Relaxed structures from a DFT study of Nb on Ti's site in TiSi2 (Fddd)

They can include metastable forms and reference structures, such as a clean host or a free molecule. Learned potentials proposed many of the starting structures, and made any amorphous part.

A periodic cell (NbSi64Ti31), relaxed in PBEsol:
96
Lattice="0 8.1787 -8.4994 0 -8.1787 -8.4994 -9.5211 8.1787 0" pbc="T T T"
Si -1.191 -0.694 -14.876
Ti -1.191 2.047 -14.876
Si -3.573 3.382 -14.875
Si -5.947 4.803 -14.876
Ti -8.333 6.137 -14.877
Si -8.33 8.889 -14.875
Si -2.382 1.34 -12.754
Si -4.763 2.755 -12.751
Si 0 2.754 -12.754
Si -4.762 5.428 -12.751
Si -7.141 6.844 -12.751
Si -7.141 9.517 -12.751
Si -2.381 -1.335 -12.75
Ti -0.001 0.001 -12.75
Ti -7.139 4.095 -12.75
Ti -2.381 4.092 -12.75
Si -9.519 5.431 -12.748
Ti -4.765 8.176 -12.75
Si -1.197 -4.794 -10.621
Ti -1.191 -2.043 -10.626
Si -3.572 -0.709 -10.626
Si -5.952 0.71 -10.626
Si -1.197 0.709 -10.631
Ti -8.33 2.043 -10.62
Ti -3.573 2.043 -10.632
Si -5.952 3.383 -10.626
Si -1.186 3.384 -10.631
Si -8.33 4.799 -10.624
Si -3.574 4.799 -10.628
Ti -5.952 6.136 -10.626
Ti -1.192 6.136 -10.626
Si -8.33 7.473 -10.628
Si -3.574 7.472 -10.624
Si -5.952 8.888 -10.626
Ti -8.33 10.229 -10.632
Si -8.332 12.981 -10.626
Si 0 -6.839 -8.498
Si -2.382 -5.425 -8.498
Ti -0.001 -4.086 -8.502
Si -2.381 -2.751 -8.502
Si -4.76 -1.334 -8.502
Ti -7.141 0.003 -8.501
Ti -2.38 0.003 -8.5
Si -4.763 1.342 -8.502
Si -7.141 2.755 -8.501
Si -2.402 2.781 -8.522
Ti -4.765 4.095 -8.502
Ti -0.002 4.089 -8.5
Si -7.141 5.428 -8.501
Si -2.385 5.43 -8.504
Si -9.518 6.841 -8.504
Si -4.762 6.844 -8.501
Si -0.001 6.844 -8.502
Ti -7.138 8.176 -8.502
Ti -2.381 8.179 -8.502
Si -9.501 9.491 -8.522
Si -4.763 9.517 -8.501
Si -7.141 10.929 -8.502
Si -7.143 13.606 -8.502
Si -1.191 -3.391 -6.376
Ti -3.571 -2.044 -6.378
Si -5.956 -0.71 -6.377
Si -1.191 -0.727 -6.376
Si -3.59 0.701 -6.378
Ti -5.956 2.046 -6.376
Nb -1.191 2.046 -6.376
Si -8.33 3.382 -6.377
Si -3.59 3.392 -6.375
Si -5.956 4.803 -6.376
Si -1.191 4.82 -6.376
Ti -8.332 6.135 -6.374
Ti -3.571 6.137 -6.374
Si -5.947 7.469 -6.376
Si -8.314 8.88 -6.375
Si -3.573 8.889 -6.377
Ti -5.947 10.225 -6.376
Si -8.314 11.57 -6.378
Si -0.001 -2.751 -4.25
Ti -0.002 0.004 -4.252
Si -4.763 2.75 -4.25
Ti -7.141 4.09 -4.251
Ti -2.38 4.089 -4.252
Si -7.143 6.845 -4.25
Ti -4.762 8.182 -4.251
Si -7.141 9.521 -4.25
Si -2.385 -1.338 -4.248
Si -2.402 1.312 -4.231
Si -4.76 5.427 -4.25
Si -9.502 10.96 -4.231
Si -1.186 0.709 -2.122
Ti -3.573 2.05 -2.121
Si -5.952 3.383 -2.126
Si -3.572 4.802 -2.126
Ti -5.952 6.136 -2.126
Si -8.332 7.469 -2.126
Ti -4.762 4.09 -0.002
